Relaxed structures: R-3m PtCoO2(11-20) on R-3m CuAlO2(11-20)

1 cell of PtCoO2(11-20) on 1 of CuAlO2(11-20), with [1-100] along [1-100]; the film is strained by +0.7% and −4.9% in the plane and +2.1% along its normal. The learned potential PET-MAD placed the film on the substrate, for up to three pairs of terminations. DFT then relaxed up to 6 Å on each side of the interface, with the rest of the substrate held and the rest of the film rigid, and the same atoms of each slab alone.

The interface (13 Al, 9 Co, 13 Cu, 44 O and 9 Pt atoms), relaxed in r2SCAN+rVV10:
88
Lattice="4.9092 0 0 1.6364 5.6484 0 0 0 43.2" pbc="T T F"
O 4.727 1.855 6.65
O 1.821 3.781 6.645
Cu 1.638 5.642 6.708
Al 3.273 2.819 6.896
Al 5.726 2.822 7.979
O 2.402 1.834 8.133
O 4.143 3.81 8.131
Cu 4.089 5.646 8.174
O 4.895 1.864 9.51
O 1.65 3.783 9.509
Cu 1.638 5.648 9.519
Al 3.272 2.824 9.576
Al 5.726 2.825 10.924
Cu 2.456 0 10.957
O 2.451 1.856 10.958
O 4.094 3.791 10.958
Cu 0 0 12.367
O 4.909 1.862 12.367
Al 3.273 2.824 12.367
O 1.636 3.786 12.367
Cu 2.455 0 13.784
O 2.455 1.862 13.784
Al 0.818 2.824 13.784
O 4.091 3.786 13.784
Cu 0 0 15.201
O 4.909 1.862 15.201
Al 3.273 2.824 15.201
O 1.636 3.786 15.201
Cu 2.455 0 16.619
O 2.455 1.862 16.619
Al 0.818 2.824 16.619
O 4.091 3.786 16.619
Cu 0 0 18.036
O 4.909 1.862 18.036
Al 3.273 2.824 18.036
O 1.636 3.786 18.036
Cu 2.455 0 19.46
O 2.455 1.858 19.453
Al 0.819 2.824 19.452
O 4.092 3.79 19.453
Cu 0.001 0 20.873
O 4.91 1.857 20.868
Al 3.274 2.824 20.865
O 1.638 3.79 20.868
O 2.455 1.856 22.281
Al 0.82 2.824 22.286
O 4.093 3.791 22.282
Cu 2.456 0 22.37
O 4.899 1.857 23.673
Al 3.274 2.824 23.675
O 1.65 3.79 23.674
Cu 0.002 -0.001 23.845
O 2.47 1.936 25.111
Co 0.82 2.823 25.112
O 4.08 3.71 25.111
Pt 4.093 5.647 25.187
O 4.921 1.932 26.558
Co 3.275 2.823 26.556
O 1.629 3.714 26.558
Pt 1.639 5.647 26.587
O 2.462 1.933 28.003
Co 0.821 2.823 27.996
O 4.088 3.713 28.003
Pt 4.093 5.647 28.023
O 4.917 1.932 29.436
Co 3.275 2.823 29.434
O 1.633 3.713 29.436
Pt 1.639 5.647 29.454
O 2.464 1.925 30.869
Co 0.821 2.823 30.869
O 4.086 3.721 30.869
Pt 4.095 5.647 30.869
O 4.918 1.93 32.296
Co 3.275 2.823 32.299
O 1.633 3.716 32.295
Pt 1.639 5.648 32.277
Pt 2.458 0 33.669
O 2.462 1.933 33.722
Co 0.82 2.823 33.722
O 4.089 3.715 33.721
O 4.896 1.917 35.155
Co 3.275 2.824 35.212
O 1.653 3.729 35.155
Pt 1.638 5.647 35.189
Pt 2.455 0 36.393
Co 0.818 2.825 36.521
O 2.404 1.917 36.571
O 4.143 3.732 36.575

The slab of R-3m CuAlO2(11-20) alone (13 Al, 13 Cu and 26 O atoms), relaxed in r2SCAN+rVV10:
52
Lattice="4.9092 0 0 1.6364 5.6484 0 0 0 30.24" pbc="T T F"
O 4.727 1.855 6.57
O 1.821 3.781 6.565
Cu 1.638 5.642 6.628
Al 3.273 2.819 6.817
Al 5.726 2.822 7.899
O 2.402 1.834 8.053
O 4.143 3.81 8.051
Cu 4.089 5.646 8.094
O 4.895 1.864 9.43
O 1.65 3.783 9.429
Cu 1.638 5.648 9.44
Al 3.272 2.824 9.497
Al 5.726 2.825 10.845
Cu 2.456 0 10.877
O 2.451 1.856 10.879
O 4.094 3.791 10.878
Cu 0 0 12.287
O 4.909 1.862 12.287
Al 3.273 2.824 12.287
O 1.636 3.786 12.287
Cu 2.455 0 13.705
O 2.455 1.862 13.705
Al 0.818 2.824 13.705
O 4.091 3.786 13.705
Cu 0 0 15.122
O 4.909 1.862 15.122
Al 3.273 2.824 15.122
O 1.636 3.786 15.122
Cu 2.455 0 16.539
O 2.455 1.862 16.539
Al 0.818 2.824 16.539
O 4.091 3.786 16.539
Cu 0 0 17.956
O 4.909 1.862 17.956
Al 3.273 2.824 17.956
O 1.636 3.786 17.956
Cu 2.455 0 19.359
O 2.453 1.858 19.368
Al 0.819 2.824 19.396
O 4.094 3.79 19.367
Al 3.273 2.824 20.75
Cu 0.001 0 20.808
O 4.899 1.865 20.814
O 1.648 3.784 20.814
Cu 2.455 0.001 22.133
O 2.404 1.839 22.186
O 4.142 3.811 22.186
Al 0.818 2.825 22.34
Al 3.273 2.825 23.421
Cu 0 0.001 23.597
O 4.725 1.864 23.672
O 1.821 3.786 23.673

The strained slab of R-3m PtCoO2(11-20) alone (9 Co, 18 O and 9 Pt atoms), relaxed in r2SCAN+rVV10:
36
Lattice="4.9092 0 0 1.6364 5.6484 0 0 0 25.6" pbc="T T F"
O 2.407 1.92 7.067
Co 0.821 2.822 7.14
O 4.145 3.723 7.067
Pt 4.094 5.646 7.254
Co 3.276 2.821 8.436
O 4.904 1.922 8.496
O 1.648 3.721 8.496
Pt 1.64 5.646 8.468
O 2.462 1.933 9.941
Co 0.821 2.821 9.937
O 4.09 3.71 9.941
Pt 4.094 5.646 10.004
O 4.918 1.931 11.367
Co 3.276 2.822 11.363
O 1.634 3.712 11.367
Pt 1.64 5.646 11.367
O 2.465 1.924 12.803
Co 0.821 2.822 12.803
O 4.087 3.72 12.803
Pt 4.095 5.646 12.804
O 4.919 1.929 14.23
Co 3.275 2.822 14.234
O 1.633 3.715 14.229
Pt 1.64 5.646 14.211
Pt 4.095 5.647 15.603
O 2.463 1.932 15.657
Co 0.821 2.822 15.656
O 4.09 3.714 15.655
O 4.897 1.916 17.089
Co 3.275 2.823 17.147
O 1.654 3.728 17.09
Pt 1.639 5.646 17.124
Pt 4.092 5.648 18.328
O 2.405 1.915 18.505
Co 0.819 2.824 18.455
O 4.144 3.731 18.51
